Relaxed crystal structures

CsLaTe2 (R-3m), relaxed in r2SCAN:
{"group": "R-3m", "cell": {"a": 4.769, "c": 26.757}, "sites": [["Cs", "3a", 0, 0, 0], ["La", "3b", 0, 0, 0.5], ["Te", "6c", 0, 0, 0.2322]]}

RaBaTe2 (R-3m), relaxed in r2SCAN+rVV10:
{"group": "R-3m", "cell": {"a": 5.03, "c": 24.662}, "sites": [["Ra", "3a", 0, 0, 0], ["Ba", "3b", 0, 0, 0.5], ["Te", "6c", 0, 0, 0.2475]]}

BaHgTe2 (R-3m), relaxed in r2SCAN+rVV10:
{"group": "R-3m", "cell": {"a": 5.362, "c": 25.315}, "sites": [["Hg", "3a", 0, 0, 0], ["Ba", "3b", 0, 0, 0.5], ["Te", "6c", 0, 0, 0.103]]}
